Relaxed crystal structures

NaSbF6 (Fm-3m), relaxed in r2SCAN:
{"group": "Fm-3m", "cell": {"a": 8.332}, "sites": [["Na", "4a", 0, 0, 0], ["Sb", "4b", 0.5, 0.5, 0.5], ["F", "24e", 0.2735, 0, 0]]}

NaNbF6 (R-3), relaxed in r2SCAN:
{"group": "R-3", "cell": {"a": 5.787, "c": 14.533}, "sites": [["Nb", "3a", 0, 0, 0], ["Na", "3b", 0, 0, 0.5], ["F", "18f", 0.0918, 0.3025, 0.0757]]}

NaAsF6 (R-3), relaxed in r2SCAN:
{"group": "R-3", "cell": {"a": 5.166, "c": 14.236}, "sites": [["As", "3a", 0, 0, 0], ["Na", "3b", 0, 0, 0.5], ["F", "18f", 0.0119, 0.2812, 0.0709]]}

NaTlBeF4 (I-4), relaxed in r2SCAN:
{"group": "I-4", "cell": {"a": 5.735, "c": 6.962}, "sites": [["Be", "2a", 0, 0, 0], ["Tl", "2b", 0, 0, 0.5], ["Na", "2c", 0, 0.5, 0.25], ["F", "8g", 0.135, 0.178, 0.1279]]}

Na3CuF4 (P-3m1), relaxed in r2SCAN:
{"group": "P-3m1", "cell": {"a": 3.261, "c": 11.411}, "sites": [["Cu", "1a", 0, 0, 0], ["Na", "1b", 0, 0, 0.5], ["Na", "2d", "1/3", "2/3", 0.2667], ["F", "2c", 0, 0, 0.1592], ["F", "2d", "1/3", "2/3", 0.6164]]}

NaBiF4 (P4/mmm), relaxed in r2SCAN:
{"group": "P4/mmm", "cell": {"a": 3.924, "c": 5.546}, "sites": [["Na", "1a", 0, 0, 0], ["Bi", "1d", 0.5, 0.5, 0.5], ["F", "4i", 0, 0.5, 0.2598]]}

Na2BiF5 (Cm), relaxed in r2SCAN:
{"group": "Cm", "cell": {"a": 13.11, "b": 3.845, "c": 5.534, "beta": 117.73}, "sites": [["Bi", "2a", 0, 0, 0], ["Na", "2a", 0.3145, 0, 0.2358], ["Na", "2a", 0.6581, 0, 0.6517], ["F", "2a", 0.5021, 0, 0.2424], ["F", "2a", 0.4409, 0, 0.7029], ["F", "2a", 0.1691, 0, 0.3718], ["F", "2a", 0.1309, 0, 0.846], ["F", "2a", 0.8284, 0, 0.0346]]}

Na2SbF5 (P1), relaxed in r2SCAN:
{"group": "P1", "cell": {"a": 6.924, "b": 4.111, "c": 5.322, "alpha": 86.27, "beta": 110.62, "gamma": 62.23}, "sites": [["Sb", "1a", 0, 0.03, 0], ["Na", "1a", 0.6343, 0.667, 0.2605], ["Na", "1a", 0.3863, 0.1237, 0.6276], ["F", "1a", 0.0075, 0.3458, 0.2646], ["F", "1a", 0.7552, 0.5836, 0.7232], ["F", "1a", 0.3187, 0.6546, 0.3759], ["F", "1a", 0.2532, 1.1361, 0.9527], ["F", "1a", 0.6908, 0.1516, 0.0808]]}

Na2BiF5 (Amm2), relaxed in r2SCAN:
{"group": "Amm2", "cell": {"a": 3.549, "b": 11.232, "c": 5.64}, "sites": [["Na", "4d", 0, 0.1966, 0], ["Bi", "2b", 0.5, 0, 0.4508], ["F", "2a", 0, 0, 0.1786], ["F", "4d", 0, 0.115, 0.6382], ["F", "4e", 0.5, 0.1812, 0.2676]]}
